Relaxed point defects in Cd2SiP4O14 (C2/c)

Each is one defect in a periodic cell, named by the atoms that it adds and removes. Nearby atoms may have rearranged, and its site needn't be the most stable one. Unless it was free, the lattice is the bulk crystal's, which may come from another functional.

Se in place of one Cd atom (Cd11O84P24SeSi6), loosely relaxed in HSE06:
126
Lattice="8.6604 -7.7571 -0.0066 8.6604 7.7571 -0.0066 -2.8938 0 12.2062" pbc="T T T"
O 1.64 -0.997 0.078
O 10.157 -3.736 0.191
O 10.172 1.476 0.204
O 5.042 -2.652 0.573
O 13.738 -0.043 0.59
O 4.992 2.379 0.635
P 6.052 -1.659 1.048
P 14.805 0.921 1.012
P 6.071 3.339 1.091
O 10.635 -0.677 1.448
O 10.754 4.667 1.447
P 1.742 -1.666 1.486
O 1.923 1.88 1.471
O 14.407 2.238 1.549
P 10.321 -4.408 1.616
Cd 12.535 -1.783 1.594
O 5.504 -0.377 1.61
Se 3.719 0.763 1.56
P 10.337 0.759 1.612
Cd 12.535 3.389 1.632
O 5.65 4.65 1.618
O 15.753 0.247 2.033
O 8.864 -4.204 2.145
O 7.014 -2.283 2.101
O 7.001 2.634 2.098
O 8.98 6.261 2.072
O 8.906 0.928 2.197
O 2.707 -0.78 2.324
O 11.314 -3.622 2.417
O 11.323 1.582 2.409
Si 7.912 -3.242 3.038
Si 7.979 7.114 3.016
Si 7.965 1.865 3.117
O 13.281 -0.961 3.618
O 4.552 -3.53 3.706
O 6.971 -4.183 3.944
O 8.82 2.962 3.916
O 7.046 6.152 3.909
O 8.785 -2.33 4.012
O 0.15 0.304 3.996
O 4.85 1.816 4.01
O 7.169 0.932 4.162
P 5.531 -4.348 4.517
P 14.25 -1.753 4.464
Cd 3.415 -1.662 4.547
O 10.158 -0.364 4.537
Cd 12.014 0.839 4.462
Cd 3.432 3.409 4.531
O 10.198 4.9 4.529
O 1.527 2.265 4.557
O 5.302 -0.592 4.74
P 5.699 0.839 4.717
O 13.894 1.971 4.661
O 5.298 4.579 4.689
P 9.735 3.581 5.014
P 9.731 -1.677 5.058
P 1.068 0.957 5.063
O 10.786 -2.651 5.49
O 2.096 -0.031 5.524
O 10.762 2.584 5.456
O 5.7 -3.648 5.933
O 14.375 -1 5.859
O 5.891 1.368 6.214
O 8.691 3.766 6.209
O 8.725 -1.486 6.284
O 0.025 1.173 6.251
O 12.212 0.036 6.606
O 3.622 -2.51 6.724
O 3.744 2.61 6.755
P 13.332 -0.853 7.061
P 4.685 -3.475 7.156
P 4.734 1.613 7.284
O 9.155 -4.445 7.52
O 4.256 -4.8 7.646
O 12.977 -2.174 7.62
O 0.401 -1.909 7.603
O 9.16 0.654 7.556
P 8.886 -5.891 7.664
Cd 11.123 -3.422 7.695
Cd 2.338 -0.841 7.75
P 8.881 -0.789 7.704
O 4.225 0.3 7.732
Cd 11.045 1.772 7.663
P 8.802 4.39 7.668
O 14.197 -0.065 8.06
O 5.616 -2.825 8.208
O 7.349 4.125 8.177
O 7.469 -6.104 8.279
O 7.44 -0.979 8.275
O 1.254 1.07 8.425
O 5.55 2.25 8.433
O 9.875 -1.592 8.51
O 9.808 3.583 8.453
Si 6.46 -7.048 9.102
Si 6.486 -1.906 9.182
Si 6.473 3.276 9.238
O 3.154 -1.652 9.809
O 11.792 0.992 9.751
O 3.081 3.595 9.808
O -1.474 -0.427 9.973
O 5.558 -6.108 10.057
O 7.337 -2.864 10.14
O 5.555 -0.987 10.127
O 7.41 2.395 10.18
O 5.518 4.206 10.153
Cd 1.836 -3.421 10.564
P 4.085 -0.779 10.609
Cd 10.578 -0.836 10.581
Cd 1.853 1.687 10.589
P 12.754 1.817 10.573
O 8.413 5.222 10.572
O 8.68 -4.858 10.66
O 3.775 -4.504 10.731
O 8.703 0.347 10.667
O 3.793 0.664 10.703
P 4.054 4.345 10.681
O 12.435 -1.979 10.911
P -0.418 -1.095 10.898
O 0.818 -0.295 10.946
P 8.273 -3.536 11.173
P 8.306 1.666 11.2
O 9.337 -2.575 11.608
O 9.394 2.591 11.661
O 12.906 1.112 11.99
O 4.19 -1.379 12.089
O 4.163 3.545 12.059

Se in place of one Cd atom (Cd11O84P24SeSi6, charge -1, atomic moments summing to 0.7 μB), loosely relaxed in HSE06:
126
Lattice="8.6604 -7.7571 -0.0066 8.6604 7.7571 -0.0066 -2.8938 0 12.2062" pbc="T T T"
O 10.015 -3.561 -0.005
O 10.223 1.54 0.141
O 1.524 -1.132 0.234
O 5.047 2.717 0.546
O 5.063 -2.57 0.615
O 13.757 -0.047 0.576
P 14.811 0.91 1.047
P 6.094 -1.562 1.064
P 6.166 3.545 1.062
O 10.567 -5.616 1.252
P 10.16 -4.164 1.439
O 10.653 -0.618 1.359
O 10.514 4.385 1.352
O 5.721 -0.235 1.526
P 10.357 0.814 1.546
Cd 12.554 -1.743 1.559
O 14.372 2.212 1.586
Cd 12.514 3.47 1.584
O 5.813 4.875 1.616
P 10.293 5.833 1.605
O 8.716 -4.164 1.994
O 15.748 0.221 2.075
O 8.908 0.995 2.084
O 6.99 2.753 2.122
O 8.826 6.04 2.138
O 6.984 -2.263 2.151
O 11.05 -3.318 2.281
Se 3.408 1.594 2.352
O 11.331 1.598 2.391
O 2.607 -1.229 2.491
Si 7.84 -3.266 3.029
Si 7.948 1.861 3.041
Si 7.918 7.002 3.048
O 4.511 -3.659 3.714
O 13.202 -1.005 3.666
O 6.942 -4.267 3.914
O 4.796 1.42 3.919
O 8.78 -2.459 4.035
O 7.198 0.815 4.027
O 8.781 2.858 3.983
O 6.953 6.096 3.969
O 0.116 0.163 4.053
Cd 3.296 3.347 4.397
P 5.517 -4.446 4.512
P 14.159 -1.83 4.49
Cd 3.415 -1.72 4.47
O 10.164 -0.46 4.456
Cd 11.98 0.808 4.466
O 9.986 -5.518 4.613
O 5.178 4.494 4.647
O 10.171 4.807 4.563
P 5.79 0.585 4.656
O 13.904 1.871 4.697
O 5.479 -0.852 4.81
P 9.734 -1.751 5.028
P 9.718 3.493 5.043
P 1.012 0.877 5.1
O 10.796 -2.706 5.493
O 2.15 -0.018 5.498
O 10.754 2.498 5.479
O 5.698 -3.716 5.914
O 14.308 -1.128 5.909
O 5.944 1.312 6.071
O 8.739 -1.498 6.247
O 8.707 3.684 6.267
O 0.032 0.988 6.359
O 3.804 2.593 6.629
O 3.611 -2.533 6.655
O 12.236 0.036 6.68
P 4.686 -3.468 7.118
P 13.317 -0.9 7.134
P 4.815 1.623 7.163
O 9.199 -4.571 7.52
O 0.513 -1.902 7.509
O 9.222 0.657 7.481
O 4.268 -4.766 7.687
Cd 11.12 -3.508 7.708
O 12.908 -2.201 7.703
Cd 2.428 -0.812 7.721
P 8.901 -0.774 7.652
O 4.315 0.334 7.686
P 0.244 1.751 7.747
Cd 11.078 1.796 7.709
P 8.874 4.417 7.669
O 5.607 -2.742 8.123
O 14.254 -0.168 8.124
O 7.436 -0.884 8.187
O 7.422 4.256 8.214
O 5.673 2.318 8.253
O 7.482 -6.165 8.351
O 9.855 -1.597 8.48
O 9.859 3.625 8.495
O 1.258 0.988 8.556
Si 6.497 -1.835 9.086
Si 6.467 -7.098 9.185
Si 6.523 3.317 9.167
O 3.169 -1.581 9.792
O 11.785 1.017 9.795
O 7.431 -2.819 9.929
O 3.137 3.578 9.85
O 5.543 -6.107 10.064
O 5.593 -0.966 10.091
O 7.446 2.426 10.112
O 5.561 4.237 10.066
O -1.469 -0.383 10.15
P 4.099 -5.925 10.621
O 8.694 -4.795 10.649
Cd 1.909 -3.334 10.619
P 4.135 -0.774 10.634
Cd 10.589 -0.83 10.554
O 8.738 0.391 10.601
P 4.122 4.391 10.65
O 8.586 5.403 10.655
O 3.798 -4.488 10.768
O 12.477 -1.925 10.798
O 3.851 0.67 10.752
Cd 1.871 1.676 10.798
P 8.263 -3.453 11.064
P 8.351 1.711 11.14
P -0.432 -0.998 11.156
O 0.665 -0.055 11.43
O 9.297 -2.491 11.562
O 9.446 2.627 11.597
O 4.257 -1.477 12.045
O 12.923 1.133 12.034
O 4.336 3.719 12.08

Se in place of one Cd atom (Cd11O84P24SeSi6, charge -2), loosely relaxed in HSE06:
126
Lattice="8.6604 -7.7571 -0.0066 8.6604 7.7571 -0.0066 -2.8938 0 12.2062" pbc="T T T"
O 10.123 1.52 0.131
O 10.195 -3.716 0.177
O 1.591 -1.034 0.187
O 5.096 -2.713 0.523
O 13.627 0.074 0.595
P 6.216 -1.851 1.005
P 14.719 0.999 1.036
O 5.165 3.32 1.018
P 6.413 4.137 1.196
O 10.499 4.523 1.344
O 10.495 -0.611 1.431
Se 5.523 1.314 1.373
O 2.186 1.886 1.376
O 14.312 2.326 1.541
O 6.091 5.547 1.495
P 10.44 -4.497 1.579
P 1.675 -1.774 1.594
Cd 12.449 -1.716 1.605
P 10.181 0.83 1.568
Cd 12.389 3.466 1.611
O 5.866 -0.66 1.807
O 7.211 -2.661 1.868
O 8.711 1.049 2.016
O 15.668 0.361 2.083
O 8.867 6.252 2.086
O 8.984 -4.428 2.18
O 7.346 3.509 2.262
O 11.302 -3.551 2.409
O 11.167 1.623 2.397
O 2.668 -1.102 2.462
Si 7.679 2.001 2.879
Si 7.995 -3.474 3.002
Si 7.889 7.132 2.999
O 4.582 -3.594 3.653
O 13.174 -0.978 3.664
O 6.983 -4.349 3.902
O 8.76 -2.491 4.011
O 0.063 0.298 4.023
O 6.894 1.112 4.013
O 8.792 2.636 3.978
O 6.968 6.216 3.963
O 4.369 1.422 4.138
P 5.528 -4.454 4.448
P 14.177 -1.794 4.445
Cd 3.415 -1.669 4.444
Cd 11.905 0.809 4.438
Cd 3.357 3.319 4.444
O 10.187 4.693 4.418
O 10.123 -0.495 4.46
O 5.253 4.511 4.522
O 13.839 1.875 4.596
P 5.553 0.743 4.71
O 1.429 2.234 4.68
O 5.425 -0.732 4.868
P 9.692 3.402 4.94
P 9.717 -1.797 5.02
P 0.998 0.89 5.104
O 10.787 -2.734 5.489
O 2.024 -0.122 5.517
O 10.752 2.47 5.485
O 5.715 -3.767 5.871
O 14.293 -1.149 5.89
O 5.834 1.433 6.144
O 8.69 3.682 6.175
O 8.726 -1.569 6.253
O -0.009 1.051 6.344
O 12.211 0.005 6.65
O 3.661 -2.557 6.656
O 3.704 2.641 6.771
P 4.702 -3.543 7.083
P 13.293 -0.926 7.105
P 4.716 1.641 7.248
O 0.454 -1.952 7.503
O 9.161 0.593 7.494
O 4.256 -4.851 7.606
O 9.132 -4.535 7.554
P 8.826 4.357 7.592
O 12.899 -2.232 7.668
Cd 2.359 -0.841 7.709
P 8.892 -0.849 7.657
O 4.231 0.312 7.673
Cd 11.027 1.752 7.656
Cd 11.074 -3.518 7.764
P 0.217 1.774 7.752
O 5.673 -2.919 8.122
O 14.232 -0.182 8.087
O 7.365 4.157 8.11
O 7.456 -1.04 8.231
O 7.449 -6.155 8.357
O 5.556 2.274 8.39
O 9.798 3.556 8.429
O 9.884 -1.628 8.485
O 1.239 1.003 8.53
Si 6.526 -2.01 9.115
Si 6.445 -7.124 9.157
Si 6.477 3.325 9.163
O 3.142 -1.707 9.727
O 11.724 1.032 9.759
O 3.139 3.633 9.934
O 5.573 -1.104 10.031
O 5.564 4.344 10.009
O 5.504 -6.173 10.061
O 7.394 -2.951 10.074
O -1.453 -0.415 10.085
O 7.398 2.464 10.135
Cd 1.817 -3.418 10.544
P 4.11 -0.852 10.508
O 3.869 0.598 10.52
O 12.479 -1.778 10.644
Cd 10.527 -0.779 10.588
O 8.653 0.391 10.596
P 12.715 1.827 10.576
P 4.136 4.533 10.608
O 8.46 5.28 10.629
O 8.889 -4.78 10.721
O 3.789 -4.48 10.688
Cd 1.952 1.642 10.971
P -0.424 -1.069 11.073
P 8.327 -3.501 11.195
O 0.787 -0.244 11.215
P 8.27 1.705 11.157
O 9.291 -2.427 11.624
O 9.374 2.602 11.628
O 4.227 -1.456 11.974
O 12.83 1.162 12.011
O 4.406 4.003 12.086
